Relaxed structures from a DFT study of CF2 adsorbed on bare CoSi2(111), ending in a Si-Co-Si trilayer

They can include metastable forms and reference structures, such as a clean host or a free molecule. Learned potentials proposed many of the starting structures, and made any amorphous part.

A slab (CCo27F2Si54), relaxed in r2SCAN+rVV10 with the first 27 atoms held:
84
Lattice="11.2586 0 0 -5.6293 9.7502 0 0 0 25" pbc="T T F"
Si 0 0 5
Si 3.753 0 5
Si 7.506 0 5
Si -1.876 3.25 5
Si 1.876 3.25 5
Si 5.629 3.25 5
Si -3.753 6.5 5
Si 0 6.5 5
Si 3.753 6.5 5
Co 0 2.167 5.766
Co 3.753 2.167 5.766
Co 7.506 2.167 5.766
Co -1.876 5.417 5.766
Co 1.876 5.417 5.766
Co 5.629 5.417 5.766
Co -3.753 8.667 5.766
Co 0 8.667 5.766
Co 3.753 8.667 5.766
Si 1.876 1.083 6.532
Si 5.629 1.083 6.532
Si 9.382 1.083 6.532
Si 0 4.333 6.532
Si 3.753 4.333 6.532
Si 7.506 4.333 6.532
Si -1.876 7.583 6.532
Si 1.876 7.583 6.532
Si 5.629 7.583 6.532
Si 0.007 2.164 8.038
Si 3.742 2.156 8.042
Si 7.525 2.162 8.049
Si -1.865 5.418 8.035
Si 1.88 5.409 8.038
Si 5.64 5.429 8.049
Si -3.747 8.667 8.038
Si 0 8.667 8.039
Si 3.76 8.665 8.037
Co 5.629 1.085 8.829
Co 0.006 4.33 8.838
Co 3.759 4.324 8.829
Co 7.523 4.337 8.837
Co -1.872 7.582 8.838
Co 1.882 7.581 8.836
Co 1.87 1.074 8.852
Co 9.405 1.07 8.871
Co 5.634 7.601 8.871
Si 7.506 -0.001 9.593
Si -1.867 3.248 9.636
Si 1.881 3.244 9.629
Si 5.642 3.252 9.611
Si -3.745 6.5 9.635
Si -0.001 6.494 9.621
Si 3.757 6.492 9.593
Si -1.874 9.749 9.63
Si 0.014 0.002 9.684
Si 5.638 1.086 11.119
Si 0.019 4.338 11.124
Si 3.77 4.324 11.119
Si 7.533 4.338 11.132
Si -1.853 7.582 11.125
Si 1.85 7.558 11.116
Si 1.875 1.072 11.151
Si 9.425 1.058 11.175
Si 5.64 7.618 11.175
Co 3.768 0.014 11.926
Co -1.856 3.24 11.932
Co 1.904 3.243 11.925
Co 5.646 3.251 11.903
Co -3.743 6.509 11.93
Co 0.005 6.494 11.924
Co 3.759 6.497 11.87
Co 1.884 9.743 11.87
Co 0.046 0.018 12.152
Si 7.506 2.174 12.544
Si 5.642 5.405 12.542
Si 0.034 2.242 12.584
Si 3.785 2.18 12.583
Si -1.873 5.413 12.597
Si 1.885 5.409 12.562
Si -3.667 8.647 12.585
Si 3.673 8.613 12.593
Si 0.002 8.668 12.564
C 4.9 9.325 13.911
F 10.074 0.551 14.723
F 5.518 8.445 14.727

A slab (CCo27F2Si54), relaxed in r2SCAN+rVV10 with the first 27 atoms held:
84
Lattice="11.2586 0 0 -5.6293 9.7502 0 0 0 25" pbc="T T F"
Si 0 0 5
Si 3.753 0 5
Si 7.506 0 5
Si -1.876 3.25 5
Si 1.876 3.25 5
Si 5.629 3.25 5
Si -3.753 6.5 5
Si 0 6.5 5
Si 3.753 6.5 5
Co 0 2.167 5.766
Co 3.753 2.167 5.766
Co 7.506 2.167 5.766
Co -1.876 5.417 5.766
Co 1.876 5.417 5.766
Co 5.629 5.417 5.766
Co -3.753 8.667 5.766
Co 0 8.667 5.766
Co 3.753 8.667 5.766
Si 1.876 1.083 6.532
Si 5.629 1.083 6.532
Si 9.382 1.083 6.532
Si 0 4.333 6.532
Si 3.753 4.333 6.532
Si 7.506 4.333 6.532
Si -1.876 7.583 6.532
Si 1.876 7.583 6.532
Si 5.629 7.583 6.532
Si -0.021 2.159 8.036
Si 3.767 2.177 8.043
Si 7.515 2.176 8.034
Si -1.88 5.401 8.038
Si 1.888 5.418 8.046
Si 5.635 5.412 8.037
Si -3.762 8.677 8.04
Si 0.018 8.678 8.047
Si 3.765 8.671 8.037
Co 1.871 1.1 8.826
Co -0.001 4.319 8.829
Co 3.762 4.332 8.845
Co 7.51 4.333 8.845
Co -1.872 7.582 8.837
Co 5.634 7.585 8.844
Co 5.647 1.091 8.866
Co 9.372 1.074 8.851
Co 1.895 7.595 8.871
Si 3.749 0.004 9.518
Si 0.002 6.488 9.522
Si 0 0.002 9.605
Si 9.384 3.244 9.639
Si 1.882 3.259 9.625
Si 5.639 3.259 9.647
Si -3.744 6.491 9.624
Si 3.77 6.496 9.617
Si 7.51 0.005 9.658
Si 1.857 1.112 11.112
Si 9.376 1.072 11.135
Si -0.001 4.311 11.119
Si 3.77 4.341 11.131
Si 7.514 4.343 11.124
Si -1.873 7.588 11.148
Si 5.681 7.563 11.119
Si 5.663 1.103 11.182
Si 1.922 7.626 11.172
Co 3.75 0.033 11.769
Co 0.026 6.508 11.775
Co 0.001 0.002 11.895
Co 9.389 3.233 11.941
Co 1.879 3.258 11.93
Co -3.727 6.504 11.936
Co 3.782 6.515 11.915
Co 5.634 3.26 11.953
Co 7.494 0.033 12.113
Si 3.744 2.184 12.537
Si -1.846 5.405 12.53
Si 1.88 5.421 12.504
Si -3.74 8.691 12.502
Si 0.011 2.174 12.577
Si 7.506 2.261 12.617
Si 5.648 5.419 12.584
Si -0.066 8.654 12.604
Si 3.882 8.612 12.676
C 2.499 9.399 13.684
F -0.267 8.542 14.199
F 2.281 9.532 14.952

A slab (CCo27F2Si54), relaxed in r2SCAN+rVV10 with the first 27 atoms held:
84
Lattice="11.2586 0 0 -5.6293 9.7502 0 0 0 25" pbc="T T F"
Si 0 0 5
Si 3.753 0 5
Si 7.506 0 5
Si -1.876 3.25 5
Si 1.876 3.25 5
Si 5.629 3.25 5
Si -3.753 6.5 5
Si 0 6.5 5
Si 3.753 6.5 5
Co 0 2.167 5.766
Co 3.753 2.167 5.766
Co 7.506 2.167 5.766
Co -1.876 5.417 5.766
Co 1.876 5.417 5.766
Co 5.629 5.417 5.766
Co -3.753 8.667 5.766
Co 0 8.667 5.766
Co 3.753 8.667 5.766
Si 1.876 1.083 6.532
Si 5.629 1.083 6.532
Si 9.382 1.083 6.532
Si 0 4.333 6.532
Si 3.753 4.333 6.532
Si 7.506 4.333 6.532
Si -1.876 7.583 6.532
Si 1.876 7.583 6.532
Si 5.629 7.583 6.532
Si 0.037 2.181 8.046
Si 3.76 2.173 8.034
Si 7.506 2.152 8.038
Si -1.865 5.419 8.046
Si 1.887 5.417 8.035
Si 5.627 5.411 8.036
Si -3.743 8.66 8.046
Si 0.005 8.664 8.037
Si 3.746 8.668 8.038
Co 5.619 1.072 8.848
Co 9.41 1.094 8.811
Co 3.756 4.337 8.842
Co 7.506 4.319 8.821
Co 1.867 7.576 8.846
Co 5.616 7.581 8.83
Co 1.91 1.072 8.86
Co 0.017 4.354 8.861
Co -1.855 7.585 8.894
Si 7.521 0.006 9.588
Si 1.89 3.247 9.645
Si 5.625 3.249 9.624
Si -1.864 3.256 9.614
Si 3.742 6.499 9.643
Si 7.481 6.482 9.578
Si -5.613 9.749 9.621
Si 0.014 6.51 9.694
Si -1.854 9.741 9.692
Si 5.655 1.081 11.128
Si 9.436 1.101 11.093
Si 3.763 4.335 11.134
Si 7.5 4.309 11.101
Si 1.882 7.618 11.141
Si 5.605 7.571 11.117
Si 1.954 1.055 11.161
Si 0.032 4.377 11.157
Si -1.917 7.553 11.175
Co 0.024 0.019 11.915
Co 7.588 0.046 11.864
Co -1.835 3.245 11.908
Co 1.888 3.233 11.934
Co 5.636 3.241 11.921
Co 3.734 6.51 11.944
Co 7.483 6.474 11.856
Co -0.02 6.558 12.043
Co -1.804 9.68 12.053
Si -1.948 5.345 12.537
Si -3.83 8.629 12.536
Si 0.015 2.166 12.592
Si 3.768 2.158 12.58
Si 7.544 2.205 12.552
Si 1.879 5.397 12.574
Si 5.622 5.416 12.583
Si 3.787 8.69 12.563
C -0.941 8.046 12.923
Si 0.377 9.291 13.2
F -1.599 7.684 14.106
F 0.332 9.684 14.743

A slab (CCo27F2Si54), relaxed in rev-vdW-DF2 with the first 27 atoms held:
84
Lattice="11.3464 0 0 -5.6732 9.8263 0 0 0 25.195" pbc="T T F"
Si 0 0 5.039
Si 3.782 0 5.039
Si 7.564 0 5.039
Si -1.891 3.275 5.039
Si 1.891 3.275 5.039
Si 5.673 3.275 5.039
Si -3.782 6.551 5.039
Si 0 6.551 5.039
Si 3.782 6.551 5.039
Co 0 2.184 5.811
Co 3.782 2.184 5.811
Co 7.565 2.184 5.811
Co -1.891 5.459 5.811
Co 1.891 5.459 5.811
Co 5.673 5.459 5.811
Co -3.782 8.735 5.811
Co 0 8.735 5.811
Co 3.782 8.735 5.811
Si 1.891 1.091 6.583
Si 5.673 1.091 6.583
Si 9.455 1.091 6.583
Si 0 4.367 6.583
Si 3.782 4.367 6.583
Si 7.564 4.367 6.583
Si -1.891 7.642 6.583
Si 1.891 7.642 6.583
Si 5.673 7.642 6.583
Si 0.007 2.181 8.1
Si 3.769 2.172 8.102
Si 7.583 2.181 8.111
Si 1.894 5.448 8.1
Si -1.881 5.461 8.097
Si 5.684 5.471 8.111
Si -3.777 8.736 8.099
Si -0.004 8.737 8.1
Si 3.787 8.733 8.102
Co 1.884 1.083 8.925
Co 5.669 1.098 8.9
Co 9.478 1.079 8.946
Co 0.005 4.362 8.911
Co 3.789 4.355 8.899
Co 7.581 4.372 8.911
Co -1.888 7.643 8.911
Co 1.892 7.638 8.903
Co 5.678 7.662 8.945
Si 3.784 0 9.719
Si 7.562 0 9.669
Si -1.883 3.274 9.725
Si 1.896 3.27 9.718
Si 5.686 3.279 9.703
Si -0.006 6.542 9.707
Si 3.785 6.541 9.669
Si -3.775 6.551 9.724
Si 0.014 0.003 9.773
Si 1.89 1.083 11.244
Si 5.683 1.098 11.209
Si 0.019 4.373 11.216
Si 3.8 4.36 11.208
Si 7.592 4.374 11.225
Si -1.868 7.643 11.216
Si 1.855 7.614 11.199
Si 9.503 1.066 11.271
Si 5.683 7.685 11.271
Co 3.8 0.019 12.031
Co -1.871 3.266 12.036
Co 1.922 3.271 12.03
Co 5.689 3.278 12.014
Co 0.001 6.544 12.031
Co -3.774 6.562 12.034
Co 3.786 6.553 11.959
Co 1.9 9.818 11.96
Co 0.051 0.023 12.261
Si 3.815 2.2 12.721
Si 7.565 2.189 12.677
Si 0.035 2.267 12.722
Si -1.892 5.455 12.734
Si 1.9 5.455 12.693
Si 5.681 5.452 12.674
Si -3.69 8.716 12.723
Si 0.004 8.738 12.695
Si 3.692 8.677 12.714
C 4.935 9.397 14.019
F 10.15 0.559 14.841
F 5.559 8.509 14.844

A slab (CCo27F2Si54), relaxed in vdW-DF2 with the first 27 atoms held:
84
Lattice="11.6053 0 0 -5.8027 10.0505 0 0 0 25.77" pbc="T T F"
Si 0 0 5.154
Si 3.869 0 5.154
Si 7.737 0 5.154
Si -1.934 3.35 5.154
Si 1.934 3.35 5.154
Si 5.802 3.35 5.154
Si -3.869 6.7 5.154
Si 0 6.7 5.154
Si 3.869 6.7 5.154
Co 0 2.234 5.944
Co 3.869 2.234 5.944
Co 7.737 2.234 5.944
Co -1.934 5.584 5.944
Co 1.934 5.584 5.944
Co 5.802 5.584 5.944
Co -3.869 8.934 5.944
Co 0 8.934 5.944
Co 3.869 8.934 5.944
Si 1.934 1.116 6.733
Si 5.802 1.116 6.733
Si 9.671 1.116 6.733
Si 0 4.466 6.733
Si 3.869 4.466 6.733
Si 7.737 4.466 6.733
Si -1.934 7.817 6.733
Si 1.934 7.817 6.733
Si 5.802 7.817 6.733
Si 0.013 2.231 8.278
Si 3.855 2.22 8.277
Si 7.761 2.229 8.294
Si -1.92 5.586 8.278
Si 1.944 5.566 8.279
Si 5.817 5.598 8.293
Si -3.859 8.937 8.279
Si -0.005 8.943 8.28
Si 3.871 8.929 8.284
Co 1.932 1.108 9.129
Co 5.798 1.13 9.104
Co 3.882 4.447 9.104
Co 0.01 4.46 9.119
Co 7.756 4.471 9.118
Co -1.929 7.819 9.12
Co 1.931 7.809 9.106
Co 9.702 1.101 9.162
Co 5.809 7.84 9.162
Si 7.73 -0.001 9.88
Si 5.82 3.354 9.949
Si -0.009 6.689 9.94
Si 3.869 6.685 9.881
Si 0.023 0.005 10.026
Si 3.875 0.003 9.96
Si 1.946 3.343 9.96
Si -1.924 3.352 9.961
Si -3.856 6.698 9.96
Si 1.938 1.106 11.504
Si 5.822 1.123 11.474
Si 0.029 4.467 11.484
Si 3.896 4.46 11.475
Si 7.774 4.474 11.495
Si -1.908 7.821 11.485
Si 1.882 7.773 11.458
Si 9.739 1.083 11.552
Si 5.821 7.872 11.551
Co 3.876 6.71 12.214
Co 1.955 10.034 12.212
Co 3.894 0.027 12.319
Co -1.906 3.335 12.319
Co 1.979 3.342 12.319
Co 5.826 3.352 12.309
Co -3.857 6.714 12.318
Co -0.003 6.686 12.31
Co 0.076 0.033 12.57
Si 7.741 2.24 12.991
Si 1.947 5.579 13.005
Si 5.815 5.574 12.989
Si 0.008 8.935 13.005
Si 3.77 8.867 13.016
Si 0.044 2.337 13.054
Si 3.916 2.255 13.052
Si -1.941 5.574 13.057
Si -3.752 8.909 13.054
C 4.989 9.573 14.335
F 10.327 0.529 15.177
F 5.626 8.668 15.18

A slab (CCo27F2Si54), relaxed in rev-vdW-DF2 with the first 27 atoms held:
84
Lattice="11.3464 0 0 -5.6732 9.8263 0 0 0 25.195" pbc="T T F"
Si 0 0 5.039
Si 3.782 0 5.039
Si 7.564 0 5.039
Si -1.891 3.275 5.039
Si 1.891 3.275 5.039
Si 5.673 3.275 5.039
Si -3.782 6.551 5.039
Si 0 6.551 5.039
Si 3.782 6.551 5.039
Co 0 2.184 5.811
Co 3.782 2.184 5.811
Co 7.565 2.184 5.811
Co -1.891 5.459 5.811
Co 1.891 5.459 5.811
Co 5.673 5.459 5.811
Co -3.782 8.735 5.811
Co 0 8.735 5.811
Co 3.782 8.735 5.811
Si 1.891 1.091 6.583
Si 5.673 1.091 6.583
Si 9.455 1.091 6.583
Si 0 4.367 6.583
Si 3.782 4.367 6.583
Si 7.564 4.367 6.583
Si -1.891 7.642 6.583
Si 1.891 7.642 6.583
Si 5.673 7.642 6.583
Si 0.04 2.197 8.107
Si 3.789 2.191 8.097
Si 7.567 2.169 8.099
Si -1.88 5.461 8.109
Si 1.9 5.461 8.098
Si 5.67 5.454 8.098
Si -3.773 8.728 8.109
Si 0.004 8.733 8.1
Si 3.775 8.739 8.1
Co 1.926 1.08 8.932
Co 5.664 1.082 8.919
Co 9.488 1.105 8.882
Co 7.564 4.35 8.893
Co 0.018 4.385 8.931
Co 3.785 4.372 8.914
Co 1.883 7.638 8.918
Co 5.656 7.641 8.902
Co -1.869 7.644 8.968
Si 7.584 0.009 9.672
Si -1.877 3.284 9.703
Si 1.905 3.271 9.733
Si 5.668 3.276 9.711
Si 7.536 6.531 9.664
Si 3.768 6.551 9.733
Si -5.654 9.825 9.709
Si 0.016 6.558 9.773
Si -1.867 9.817 9.776
Si 5.697 1.091 11.221
Si 9.513 1.111 11.183
Si 7.558 4.343 11.192
Si 0.033 4.412 11.248
Si 3.792 4.371 11.227
Si 5.648 7.633 11.209
Si 1.888 7.681 11.238
Si 1.974 1.061 11.254
Si -1.933 7.612 11.271
Co 0.027 0.024 12.021
Co 7.651 0.053 11.966
Co -1.846 3.27 12.014
Co 1.903 3.256 12.04
Co 5.678 3.268 12.026
Co 7.537 6.524 11.958
Co -0.018 6.604 12.133
Co 3.76 6.563 12.051
Co -1.815 9.755 12.151
Si 0.017 2.185 12.733
Si 3.795 2.173 12.714
Si 7.603 2.233 12.684
Si -1.967 5.387 12.67
Si 1.89 5.438 12.705
Si 5.663 5.46 12.72
Si -3.86 8.696 12.673
Si 3.821 8.758 12.694
C -0.949 8.103 13.019
Si 0.384 9.346 13.31
F -1.608 7.733 14.217
F 0.347 9.734 14.874

A slab (CCo27F2Si54), relaxed in vdW-DF2 with the first 27 atoms held:
84
Lattice="11.6053 0 0 -5.8027 10.0505 0 0 0 25.77" pbc="T T F"
Si 0 0 5.154
Si 3.869 0 5.154
Si 7.737 0 5.154
Si -1.934 3.35 5.154
Si 1.934 3.35 5.154
Si 5.802 3.35 5.154
Si -3.869 6.7 5.154
Si 0 6.7 5.154
Si 3.869 6.7 5.154
Co 0 2.234 5.944
Co 3.869 2.234 5.944
Co 7.737 2.234 5.944
Co -1.934 5.584 5.944
Co 1.934 5.584 5.944
Co 5.802 5.584 5.944
Co -3.869 8.934 5.944
Co 0 8.934 5.944
Co 3.869 8.934 5.944
Si 1.934 1.116 6.733
Si 5.802 1.116 6.733
Si 9.671 1.116 6.733
Si 0 4.466 6.733
Si 3.869 4.466 6.733
Si 7.737 4.466 6.733
Si -1.934 7.817 6.733
Si 1.934 7.817 6.733
Si 5.802 7.817 6.733
Si 0.045 2.241 8.281
Si 3.881 2.243 8.279
Si 7.75 2.215 8.277
Si -1.916 5.585 8.293
Si 1.945 5.591 8.275
Si 5.808 5.579 8.276
Si -3.854 8.922 8.295
Si 0.013 8.936 8.283
Si 3.867 8.944 8.274
Co 1.971 1.104 9.133
Co 5.803 1.111 9.132
Co 9.711 1.13 9.085
Co 7.742 4.447 9.097
Co 0.024 4.474 9.129
Co 3.873 4.479 9.123
Co 1.935 7.819 9.123
Co 5.784 7.813 9.112
Co -1.899 7.818 9.202
Si 7.763 0.012 9.924
Si -1.917 3.355 9.943
Si 5.8 3.358 9.943
Si 7.707 6.677 9.889
Si 1.954 3.344 9.972
Si 0.028 6.699 10.002
Si 3.855 6.703 9.98
Si -5.783 10.047 9.951
Si -1.905 10.047 10.007
Si 9.733 1.129 11.439
Si 2.027 1.084 11.51
Si 5.833 1.136 11.495
Si 7.747 4.447 11.453
Si 0.048 4.495 11.5
Si 3.88 4.474 11.495
Si 5.787 7.807 11.48
Si 1.953 7.853 11.493
Si -1.959 7.792 11.583
Co 7.726 6.677 12.234
Co 0.031 0.03 12.309
Co 7.832 0.061 12.271
Co -1.877 3.333 12.302
Co 1.949 3.317 12.327
Co 5.818 3.36 12.301
Co 3.853 6.716 12.345
Co 0.016 6.707 12.385
Co -1.865 10.01 12.407
Si 3.886 2.24 13.027
Si 7.778 2.311 13
Si -2.018 5.488 12.983
Si 1.946 5.54 13.027
Si 5.797 5.595 13.042
Si -3.957 8.9 12.992
Si 3.919 8.958 13.017
Si 0.022 2.235 13.067
C -0.893 8.294 13.28
Si 0.384 9.583 13.626
F -1.574 7.909 14.513
F 0.266 10.038 15.186
